Relaxed structures from a DFT study of Sc on Si's site at the intrinsic stacking fault on (111) in SiC (F-43m)

They can include metastable forms, forms that only their symmetry keeps from distorting, and reference structures, such as a clean host or a free molecule. Many lattices were held, and may come from another functional. Learned potentials proposed many of the starting structures, and made any amorphous part.

A periodic cell with the fault and a point defect at one site (132 C, 1 Sc and 131 Si atoms, charge -1), relaxed in r2SCAN:
264
Lattice="9.2362 -5.3325 0 0 10.6651 0 0 0 27.6685" pbc="T T T"
C 4.619 -2.666 1.879
C 7.698 -2.667 1.879
C 0.001 0 1.879
C 3.08 0 1.88
C 6.159 0 1.879
C 1.541 2.666 1.88
C 4.619 2.666 1.88
C 7.698 2.666 1.879
C 0.001 5.332 1.879
C 3.08 5.333 1.879
C 6.158 5.332 1.879
C 1.54 7.999 1.879
Si 6.158 -3.555 2.507
Si 1.54 -0.889 2.507
Si 4.619 -0.889 2.507
Si 7.698 -0.889 2.507
Si 0.001 1.777 2.507
Si 3.08 1.777 2.508
Si 6.158 1.777 2.507
Si 1.54 4.444 2.507
Si 4.619 4.444 2.507
Si 7.697 4.444 2.507
Si 0.001 7.11 2.507
Si 3.08 7.11 2.507
C 6.158 -3.555 4.39
C 1.54 -0.888 4.391
C 4.619 -0.888 4.391
C 7.698 -0.889 4.391
C 0.001 1.778 4.391
C 3.08 1.778 4.392
C 6.158 1.778 4.391
C 1.541 4.443 4.391
C 4.619 4.444 4.391
C 7.697 4.444 4.391
C 0.001 7.11 4.39
C 3.079 7.111 4.391
Si 7.698 -4.443 5.02
Si 3.08 -1.776 5.021
Si 6.158 -1.777 5.02
Si 1.541 0.889 5.022
Si 4.619 0.889 5.022
Si 7.697 0.889 5.02
Si 0.002 3.555 5.022
Si 3.08 3.555 5.022
Si 6.158 3.555 5.021
Si 1.54 6.221 5.02
Si 4.619 6.221 5.02
Si 0.001 8.888 5.02
C 7.698 -4.443 6.9
C 3.079 -1.776 6.903
C 6.157 -1.777 6.9
C 1.54 0.889 6.904
C 4.619 0.889 6.903
C 7.697 0.889 6.9
C 0.002 3.554 6.903
C 3.08 3.555 6.904
C 6.157 3.554 6.903
C 1.54 6.22 6.9
C 4.619 6.22 6.9
C 0.002 8.888 6.9
Si 7.696 -2.665 7.531
Si 0.001 0 7.533
Si 3.08 0.002 7.539
Si 6.158 0 7.533
Si 1.542 2.665 7.539
Si 4.617 2.665 7.539
Si 7.699 2.667 7.531
Si -0.001 5.333 7.531
Si 3.08 5.333 7.533
Si 6.16 5.333 7.531
Si 1.54 7.997 7.531
Si 4.619 7.997 7.531
C 7.694 -2.664 9.408
C 0.001 0 9.412
C 3.079 0.002 9.42
C 6.158 0 9.411
C 9.233 0.001 9.408
C 1.542 2.665 9.42
C 4.617 2.665 9.42
C 7.701 2.669 9.408
C 3.079 5.332 9.411
C 6.162 5.334 9.408
C 1.541 7.995 9.408
C 4.618 7.995 9.408
Si 6.158 -3.555 10.044
Si 9.231 -3.552 10.041
Si 4.619 -0.895 10.041
Si 7.696 -0.888 10.046
Si 6.164 1.78 10.041
Si 1.535 4.447 10.042
Si 4.624 4.447 10.042
Si 7.699 4.444 10.046
Si 0.001 7.11 10.044
Si 3.079 7.108 10.046
Si 1.54 9.77 10.042
Si 3.079 1.777 10.075
C 6.158 -3.556 11.921
C 9.222 -3.549 11.91
C 4.621 -0.905 11.91
C 7.696 -0.888 11.927
C 6.172 1.783 11.91
C 7.699 4.444 11.927
C 1.527 4.453 11.91
C 4.631 4.453 11.91
C 0 7.11 11.921
C 3.079 7.108 11.927
C 1.538 9.76 11.91
C 3.079 1.777 11.975
Si 3.079 -1.777 12.56
Si 6.161 -1.783 12.567
Si 1.498 0.864 12.559
Si 4.661 0.864 12.559
Si 7.703 0.889 12.567
Si 9.234 3.549 12.567
Si 0.002 3.554 12.56
Si 3.079 3.603 12.559
Si 6.157 3.554 12.56
Si 1.536 6.226 12.567
Si 4.622 6.226 12.567
Si 7.691 6.221 12.567
C 1.335 0.77 14.373
C 4.824 0.77 14.374
C 3.079 3.791 14.373
C 3.079 -1.769 14.451
C 6.184 -1.809 14.455
C 7.737 0.881 14.455
C 6.15 3.55 14.451
C 9.21 3.524 14.455
C 0.008 3.55 14.451
C 7.658 6.213 14.455
C 1.526 6.259 14.455
C 4.632 6.259 14.455
Sc 3.079 1.777 15.004
Si 6.158 -3.556 15.089
Si 9.205 -3.578 15.072
Si 4.654 -0.906 15.072
Si 7.706 -0.894 15.079
Si 6.19 1.754 15.072
Si 7.689 4.438 15.079
Si 1.543 4.482 15.072
Si 4.615 4.482 15.072
Si 0.001 7.109 15.089
Si 3.079 7.119 15.079
Si 1.504 9.759 15.072
C 6.158 -3.556 16.986
C 9.234 -3.56 16.977
C 4.623 -0.89 16.977
C 7.699 -0.891 16.977
C 6.161 1.773 16.977
C 1.542 4.447 16.977
C 4.617 4.447 16.977
C 7.696 4.442 16.977
C 0 7.109 16.986
C 3.079 7.111 16.977
C 1.535 9.775 16.977
C 3.079 1.777 17.142
Si 3.079 -1.774 17.593
Si 6.159 -1.777 17.602
Si 1.545 0.891 17.62
Si 4.614 0.891 17.62
Si 7.697 0.887 17.602
Si 3.079 3.549 17.621
Si 0.004 3.552 17.593
Si 6.155 3.552 17.594
Si 1.541 6.221 17.602
Si 4.617 6.221 17.602
Si 7.698 6.219 17.602
Si 0 8.888 17.602
C 3.079 -1.776 19.49
C 6.161 -1.779 19.495
C 1.524 0.879 19.517
C 4.634 0.879 19.518
C 7.699 0.885 19.496
C 0.003 3.553 19.49
C 3.079 3.572 19.518
C 6.156 3.553 19.49
C 9.233 3.554 19.496
C 1.541 6.224 19.495
C 4.617 6.224 19.495
C 7.695 6.217 19.496
Si 4.619 -2.664 20.114
Si 7.7 -2.669 20.114
Si 3.079 0.001 20.12
Si 6.164 -0.004 20.128
Si 1.542 2.664 20.12
Si 4.617 2.664 20.12
Si 7.695 2.664 20.114
Si 0.003 5.33 20.114
Si 3.079 5.338 20.128
Si 6.155 5.33 20.114
Si 9.231 5.328 20.128
Si 1.54 8.001 20.114
C 4.619 -2.665 22.009
C 7.699 -2.668 22.009
C 3.08 -0.002 22.014
C 6.164 -0.004 22.019
C 1.539 2.666 22.014
C 4.62 2.666 22.014
C 7.696 2.664 22.009
C 0.002 5.331 22.009
C 3.079 5.338 22.019
C 6.157 5.331 22.009
C 9.231 5.328 22.019
C 1.54 8 22.009
Si 6.158 -3.556 22.63
Si 1.539 -0.889 22.634
Si 4.62 -0.889 22.634
Si 7.701 -0.892 22.635
Si 0.001 1.775 22.634
Si 3.08 1.776 22.633
Si 6.158 1.775 22.634
Si 1.541 4.444 22.634
Si 4.618 4.444 22.634
Si 7.694 4.441 22.635
Si 0.001 7.109 22.63
Si 3.08 7.113 22.635
C 6.158 -3.556 24.522
C 1.54 -0.89 24.525
C 4.62 -0.89 24.525
C 7.7 -0.891 24.525
C 0.001 1.776 24.525
C 3.08 1.777 24.525
C 6.159 1.776 24.525
C 1.54 4.444 24.525
C 4.619 4.444 24.525
C 7.695 4.442 24.525
C 0.001 7.109 24.522
C 3.08 7.112 24.525
Si 3.08 -1.777 25.149
Si 6.159 -1.779 25.147
Si 1.54 0.888 25.148
Si 4.619 0.888 25.148
Si 7.698 0.888 25.147
Si 0.002 3.554 25.149
Si 3.08 3.554 25.148
Si 6.157 3.554 25.149
Si 1.54 6.221 25.147
Si 4.619 6.221 25.147
Si 7.697 6.22 25.147
Si 0 8.887 25.147
C 7.697 -4.444 27.036
C 3.08 -1.777 27.037
C 6.159 -1.778 27.036
C 1.54 0.888 27.036
C 4.619 0.888 27.036
C 7.698 0.888 27.036
C 0.001 3.554 27.037
C 3.08 3.555 27.036
C 6.158 3.554 27.037
C 1.54 6.221 27.036
C 4.619 6.221 27.036
C 0.001 8.887 27.036
Si 4.619 -2.666 27.662
Si 7.698 -2.667 27.662
Si 0.001 -0.001 27.661
Si 3.08 0 27.662
Si 6.159 -0.001 27.661
Si 1.541 2.666 27.662
Si 4.619 2.666 27.662
Si 7.698 2.666 27.662
Si 0.001 5.332 27.662
Si 3.08 5.332 27.661
Si 6.158 5.332 27.662
Si 1.54 7.999 27.662

A periodic cell with the fault and a point defect at one site (132 C, 1 Sc and 131 Si atoms, charge -1), relaxed in r2SCAN:
264
Lattice="9.2362 -5.3325 0 0 10.6651 0 0 0 27.6685" pbc="T T T"
C 4.619 -2.666 1.875
C 7.697 -2.666 1.876
C 0.001 0 1.874
C 3.079 0 1.874
C 6.158 0 1.875
C 1.54 2.666 1.874
C 4.619 2.666 1.876
C 7.698 2.666 1.875
C 0.001 5.332 1.875
C 3.08 5.332 1.875
C 6.158 5.333 1.875
C 1.54 7.999 1.876
Si 6.158 -3.555 2.506
Si 1.54 -0.888 2.505
Si 4.618 -0.888 2.503
Si 7.697 -0.888 2.505
Si 0.001 1.777 2.505
Si 3.079 1.777 2.505
Si 6.158 1.777 2.505
Si 1.54 4.443 2.503
Si 4.619 4.444 2.505
Si 7.699 4.444 2.503
Si 0 7.11 2.506
Si 3.08 7.11 2.505
C 6.157 -3.555 4.387
C 1.54 -0.889 4.386
C 4.616 -0.888 4.383
C 7.697 -0.889 4.387
C 0.001 1.777 4.386
C 3.079 1.777 4.386
C 6.158 1.778 4.387
C 1.54 4.441 4.382
C 4.619 4.444 4.387
C 7.699 4.445 4.382
C 0 7.109 4.387
C 3.079 7.109 4.387
Si 7.698 -4.444 5.017
Si 3.079 -1.777 5.018
Si 6.154 -1.775 5.015
Si 1.54 0.889 5.02
Si 4.618 0.888 5.018
Si 7.697 0.888 5.02
Si 0.001 3.555 5.017
Si 3.079 3.554 5.018
Si 6.162 3.557 5.015
Si 1.54 6.217 5.015
Si 4.618 6.221 5.02
Si 0 8.888 5.018
C 7.697 -4.443 6.896
C 6.149 -1.773 6.89
C 9.235 -1.779 6.896
C 1.54 0.889 6.9
C 4.618 0.89 6.896
C 7.697 0.888 6.902
C 3.08 3.554 6.896
C 6.166 3.56 6.89
C 1.539 6.211 6.89
C 4.618 6.221 6.902
C 0.002 8.887 6.896
C 3.077 8.887 6.896
Si 4.615 -2.665 7.532
Si 7.687 -2.661 7.519
Si 0.001 0 7.535
Si 3.078 0 7.535
Si 6.154 0.002 7.533
Si 1.539 2.665 7.535
Si 4.628 2.672 7.519
Si 7.7 2.668 7.532
Si 0 5.328 7.533
Si 3.079 5.328 7.532
Si 6.161 5.334 7.532
Si 1.539 7.987 7.519
C 7.675 -2.654 9.382
C 0.002 0.001 9.413
C 3.077 0.001 9.413
C 6.152 0.005 9.414
C 9.234 -0.007 9.414
C 1.539 2.664 9.413
C 4.639 2.679 9.382
C 7.704 2.668 9.413
C 3.08 5.325 9.414
C 6.163 5.338 9.414
C 1.539 7.974 9.382
C 4.611 8.001 9.414
Si 6.151 -3.548 10.044
Si 9.208 -3.539 10.035
Si 4.611 -0.885 10.049
Si 7.688 -0.887 10.044
Si 3.107 1.794 10.035
Si 6.163 1.785 10.044
Si 1.539 4.436 10.049
Si 4.627 4.445 10.044
Si 7.704 4.448 10.049
Si 0.003 7.101 10.044
Si 3.075 7.101 10.044
Si 1.539 9.744 10.035
C 9.061 -3.454 11.857
C 4.61 -0.884 11.933
C 7.671 -0.864 11.93
C 9.227 1.743 11.93
C 6.192 1.787 11.93
C 3.254 1.879 11.857
C 1.539 4.434 11.933
C 7.705 4.448 11.933
C 4.643 4.469 11.93
C 3.087 7.076 11.93
C 6.123 7.12 11.93
C 1.539 9.574 11.857
Si 7.671 -4.42 12.549
Si 9.203 -1.767 12.548
Si 4.644 0.913 12.549
Si 3.112 3.565 12.549
Si 0.008 8.854 12.549
Si 3.071 8.854 12.548
Si 6.147 -1.772 12.559
Sc 1.54 0.889 12.574
Si 7.697 0.889 12.56
Si 6.168 3.561 12.559
Si 1.539 6.209 12.559
Si 4.618 6.221 12.56
C 7.696 -4.44 14.457
C 6.156 -1.777 14.457
C 9.233 -1.779 14.457
C 4.619 0.893 14.457
C 7.697 0.889 14.457
C 3.082 3.553 14.457
C 6.159 3.556 14.457
C 1.539 6.219 14.457
C 4.618 6.221 14.457
C 0.003 8.885 14.457
C 3.076 8.885 14.457
C 1.54 0.889 14.682
Si 6.157 -3.555 15.083
Si 9.234 -3.554 15.122
Si 4.614 -0.886 15.079
Si 7.697 -0.889 15.083
Si 3.082 1.779 15.122
Si 6.158 1.778 15.083
Si 1.539 4.439 15.079
Si 4.618 4.444 15.083
Si 7.701 4.446 15.079
Si 0 7.11 15.083
Si 3.079 7.11 15.083
Si 1.54 9.773 15.121
C 6.154 -3.553 16.983
C 9.216 -3.543 17.017
C 4.615 -0.887 16.982
C 7.694 -0.886 16.982
C 3.1 1.79 17.017
C 6.162 1.779 16.983
C 1.54 4.44 16.982
C 4.622 4.446 16.983
C 7.701 4.446 16.982
C 0 7.106 16.983
C 3.08 7.106 16.983
C 1.54 9.752 17.017
Si 7.691 -4.442 17.613
Si 6.155 -1.776 17.602
Si 9.232 -1.773 17.613
Si 1.54 0.889 17.594
Si 4.625 0.891 17.614
Si 7.697 0.889 17.602
Si 3.084 3.559 17.614
Si 6.161 3.556 17.602
Si 1.54 6.218 17.602
Si 4.619 6.221 17.602
Si 0 8.881 17.613
Si 3.08 8.881 17.613
C 3.084 -1.78 19.503
C 6.159 -1.778 19.495
C 1.54 0.889 19.495
C 4.624 0.886 19.503
C 7.698 0.889 19.496
C 0.001 3.56 19.503
C 3.08 3.56 19.503
C 6.158 3.554 19.495
C 9.233 3.552 19.503
C 1.54 6.222 19.495
C 4.619 6.221 19.495
C 7.693 6.219 19.502
Si 4.621 -2.667 20.121
Si 7.698 -2.666 20.12
Si 0.001 0 20.119
Si 3.079 0 20.119
Si 6.16 -0.002 20.121
Si 1.54 2.666 20.119
Si 4.619 2.666 20.12
Si 7.696 2.665 20.121
Si 0.002 5.335 20.121
Si 3.079 5.335 20.121
Si 6.157 5.331 20.121
Si 1.541 7.999 20.12
C 4.621 -2.667 22.011
C 7.698 -2.666 22.01
C 0.001 0 22.01
C 3.08 0 22.01
C 6.16 -0.001 22.011
C 1.541 2.666 22.01
C 4.62 2.666 22.01
C 7.696 2.665 22.011
C 0.001 5.334 22.011
C 3.08 5.334 22.011
C 6.157 5.331 22.011
C 1.541 7.999 22.01
Si 6.159 -3.556 22.634
Si 1.541 -0.889 22.633
Si 4.62 -0.889 22.633
Si 7.699 -0.889 22.634
Si 0.002 1.777 22.633
Si 3.08 1.777 22.633
Si 6.158 1.777 22.634
Si 1.541 4.444 22.633
Si 4.618 4.444 22.634
Si 7.698 4.443 22.633
Si 0.001 7.111 22.634
Si 3.08 7.111 22.634
C 6.159 -3.555 24.522
C 1.541 -0.889 24.521
C 4.619 -0.889 24.522
C 7.698 -0.889 24.522
C 0.001 1.778 24.521
C 3.08 1.778 24.521
C 6.158 1.777 24.522
C 1.541 4.444 24.522
C 4.619 4.444 24.522
C 7.698 4.444 24.522
C 0.001 7.11 24.522
C 3.08 7.11 24.522
Si 7.698 -4.444 25.147
Si 3.08 -1.777 25.147
Si 6.159 -1.778 25.147
Si 1.541 0.889 25.146
Si 4.619 0.889 25.147
Si 7.698 0.889 25.147
Si 0.001 3.555 25.147
Si 3.08 3.555 25.147
Si 6.159 3.555 25.147
Si 1.54 6.222 25.147
Si 4.619 6.221 25.147
Si 0.001 8.888 25.147
C 7.698 -4.444 27.033
C 3.08 -1.777 27.033
C 6.158 -1.777 27.033
C 1.54 0.889 27.032
C 4.619 0.889 27.033
C 7.698 0.889 27.033
C 0.001 3.555 27.033
C 3.08 3.555 27.033
C 6.159 3.555 27.033
C 1.54 6.221 27.033
C 4.619 6.221 27.033
C 0.001 8.888 27.033
Si 4.619 -2.666 27.66
Si 7.698 -2.666 27.661
Si 0.001 0 27.66
Si 3.079 0 27.66
Si 6.158 0 27.66
Si 1.54 2.666 27.66
Si 4.619 2.666 27.661
Si 7.698 2.666 27.66
Si 0.001 5.333 27.66
Si 3.08 5.333 27.66
Si 6.158 5.333 27.66
Si 1.54 7.999 27.661

A periodic cell with the fault and a point defect at one site (132 C, 1 Sc and 131 Si atoms, charge -1), relaxed in r2SCAN:
264
Lattice="9.2362 -5.3325 0 0 10.6651 0 0 0 27.6685" pbc="T T T"
C 4.619 -2.667 1.881
C 7.698 -2.667 1.882
C 0 0 1.882
C 3.079 0 1.882
C 6.158 -0.001 1.881
C 1.54 2.666 1.882
C 4.618 2.666 1.882
C 7.697 2.666 1.881
C 0 5.333 1.881
C 3.079 5.333 1.881
C 6.157 5.332 1.881
C 1.54 7.999 1.882
Si 6.158 -3.556 2.507
Si 1.54 -0.889 2.507
Si 4.619 -0.889 2.507
Si 7.697 -0.889 2.507
Si 0 1.777 2.507
Si 3.079 1.777 2.507
Si 6.157 1.777 2.507
Si 1.54 4.444 2.507
Si 4.618 4.443 2.507
Si 7.697 4.443 2.507
Si 0 7.11 2.507
Si 3.079 7.11 2.507
C 6.158 -3.556 4.392
C 1.54 -0.889 4.393
C 4.619 -0.889 4.392
C 7.697 -0.889 4.392
C 0 1.777 4.393
C 3.079 1.777 4.393
C 6.157 1.777 4.392
C 1.54 4.444 4.392
C 4.618 4.443 4.392
C 7.697 4.443 4.392
C 0 7.11 4.392
C 3.079 7.11 4.392
Si 7.697 -4.444 5.02
Si 3.079 -1.777 5.02
Si 6.158 -1.778 5.02
Si 1.54 0.888 5.021
Si 4.618 0.888 5.02
Si 7.697 0.889 5.019
Si 0 3.555 5.02
Si 3.079 3.555 5.02
Si 6.157 3.554 5.02
Si 1.54 6.222 5.02
Si 4.618 6.221 5.019
Si 0 8.888 5.02
C 7.697 -4.444 6.903
C 3.079 -1.777 6.903
C 6.158 -1.778 6.903
C 1.539 0.888 6.904
C 4.618 0.888 6.903
C 7.697 0.888 6.902
C 0.001 3.554 6.903
C 3.078 3.554 6.903
C 6.157 3.554 6.903
C 1.54 6.222 6.903
C 4.618 6.221 6.902
C 0 8.888 6.903
Si 4.618 -2.667 7.532
Si 7.698 -2.667 7.534
Si 0.001 0 7.535
Si 3.078 0 7.534
Si 6.158 0 7.532
Si 1.539 2.666 7.535
Si 4.617 2.665 7.534
Si 7.697 2.666 7.532
Si 0 5.332 7.532
Si 3.079 5.332 7.532
Si 6.158 5.332 7.532
Si 1.54 8 7.534
C 4.618 -2.667 9.411
C 7.699 -2.668 9.416
C 0.001 -0.001 9.416
C 3.079 -0.001 9.416
C 6.158 0 9.411
C 1.54 2.665 9.416
C 4.617 2.665 9.416
C 7.697 2.665 9.411
C 0 5.332 9.411
C 3.079 5.332 9.411
C 6.158 5.332 9.411
C 1.54 8 9.416
Si 6.157 -3.555 10.044
Si 4.62 -0.89 10.043
Si 7.697 -0.889 10.043
Si 6.158 1.777 10.043
Si 1.54 4.445 10.043
Si 4.619 4.444 10.043
Si 7.696 4.442 10.043
Si 0 7.109 10.043
Si 3.079 7.109 10.043
Si 1.54 -0.887 10.051
Si 0.002 1.776 10.051
Si 3.077 1.776 10.051
C 6.156 -3.555 11.921
C 1.54 -0.888 11.933
C 4.621 -0.891 11.918
C 7.696 -0.888 11.921
C 0.002 1.776 11.933
C 3.078 1.776 11.933
C 6.16 1.777 11.921
C 1.54 4.446 11.918
C 4.62 4.444 11.921
C 7.695 4.441 11.918
C 0 7.107 11.921
C 3.079 7.107 11.921
Si 3.085 -1.782 12.558
Si 6.159 -1.779 12.563
Si 1.54 0.888 12.591
Si 4.624 0.884 12.558
Si 7.697 0.888 12.562
Si 0 3.561 12.558
Si 3.079 3.561 12.558
Si 6.157 3.553 12.563
Si 9.231 3.551 12.557
Si 1.54 6.222 12.563
Si 4.619 6.22 12.562
Si 7.692 6.217 12.558
C 6.161 -1.78 14.45
C 4.633 0.881 14.432
C 7.697 0.888 14.444
C 9.224 3.544 14.432
C -0.001 3.57 14.432
C 3.081 3.57 14.432
C 6.156 3.553 14.45
C 1.54 6.223 14.45
C 4.619 6.22 14.444
C 7.683 6.213 14.432
C 3.093 8.877 14.432
C 1.54 0.888 14.495
Si 9.195 -3.532 15.08
Si 4.618 -0.89 15.081
Si 7.696 -0.884 15.089
Si 3.121 1.8 15.08
Si 6.164 1.775 15.089
Si 9.233 1.772 15.089
Si 1.54 4.442 15.081
Si 4.621 4.448 15.089
Si 7.698 4.443 15.081
Si 3.083 7.104 15.089
Si 6.152 7.108 15.089
Si 1.54 9.727 15.08
C 9.034 -3.439 16.894
C 3.282 1.893 16.894
C 1.54 9.541 16.894
C 4.612 -0.886 16.971
C 7.672 -0.86 16.978
C 9.224 1.74 16.978
C 6.196 1.783 16.978
C 1.54 4.435 16.971
C 7.704 4.446 16.971
C 4.644 4.472 16.978
C 3.093 7.072 16.978
C 6.12 7.116 16.978
Sc 1.54 0.888 17.527
Si 7.667 -4.426 17.59
Si 6.15 -1.774 17.597
Si 9.205 -1.762 17.59
Si 4.65 0.907 17.59
Si 7.698 0.888 17.607
Si 3.111 3.571 17.59
Si 6.166 3.558 17.597
Si 1.54 6.211 17.597
Si 4.619 6.22 17.607
Si 0.002 8.85 17.59
Si 3.078 8.85 17.59
C 6.157 -1.778 19.491
C 4.621 0.887 19.49
C 7.698 0.888 19.498
C 0 3.556 19.49
C 3.08 3.556 19.49
C 6.16 3.555 19.491
C 1.54 6.218 19.49
C 4.619 6.22 19.498
C 7.696 6.219 19.49
C -0.001 8.885 19.49
C 3.081 8.885 19.49
C 1.54 0.888 19.666
Si 4.617 -2.666 20.116
Si 7.699 -2.669 20.111
Si 0.007 0.002 20.137
Si 3.074 0.002 20.137
Si 6.156 -0.001 20.116
Si 1.54 2.658 20.137
Si 4.617 2.664 20.111
Si 7.699 2.666 20.116
Si 0.001 5.329 20.116
Si 3.079 5.329 20.116
Si 6.16 5.332 20.116
Si 1.54 8 20.111
C 4.621 -2.668 22.011
C 7.699 -2.668 22.008
C 3.096 -0.011 22.034
C 6.16 -0.003 22.011
C 1.54 2.684 22.034
C 4.618 2.664 22.008
C 7.695 2.665 22.011
C 0.002 5.334 22.011
C 3.078 5.334 22.011
C 6.156 5.329 22.011
C 9.22 5.322 22.034
C 1.54 7.999 22.008
Si 1.54 -0.888 22.635
Si 4.625 -0.893 22.643
Si 7.7 -0.891 22.63
Si 0.002 1.776 22.635
Si 3.078 1.776 22.635
Si 6.156 1.775 22.63
Si 1.54 4.449 22.643
Si 4.616 4.442 22.63
Si 7.692 4.439 22.643
Si 0 7.111 22.63
Si 3.08 7.111 22.63
Si 6.16 7.107 22.63
C 6.159 -3.557 24.524
C 4.624 -0.893 24.533
C 7.699 -0.89 24.524
C 0 1.777 24.528
C 3.08 1.777 24.529
C 6.157 1.776 24.524
C 1.54 4.449 24.533
C 4.617 4.442 24.524
C 7.692 4.44 24.533
C 0 7.111 24.524
C 3.079 7.111 24.524
C 1.54 9.775 24.528
Si 3.08 -1.778 25.148
Si 6.161 -1.78 25.15
Si 1.54 0.888 25.148
Si 4.619 0.887 25.148
Si 7.697 0.888 25.145
Si 0.001 3.555 25.148
Si 3.078 3.555 25.148
Si 6.155 3.552 25.15
Si 1.54 6.224 25.15
Si 4.619 6.22 25.145
Si 7.697 6.219 25.148
Si -0.001 8.887 25.148
C 7.697 -4.445 27.039
C 3.079 -1.778 27.039
C 6.16 -1.779 27.04
C 1.54 0.888 27.039
C 4.619 0.888 27.039
C 7.697 0.888 27.037
C 0 3.555 27.039
C 3.079 3.555 27.039
C 6.156 3.553 27.039
C 1.54 6.223 27.039
C 4.619 6.221 27.037
C 0 8.887 27.039
Si 4.619 -2.667 27.661
Si 7.698 -2.667 27.663
Si 0 -0.001 27.662
Si 3.079 -0.001 27.662
Si 6.158 -0.001 27.661
Si 1.54 2.666 27.662
Si 4.618 2.665 27.663
Si 7.697 2.665 27.661
Si 0.001 5.333 27.661
Si 3.079 5.333 27.661
Si 6.157 5.331 27.661
Si 1.54 7.999 27.663
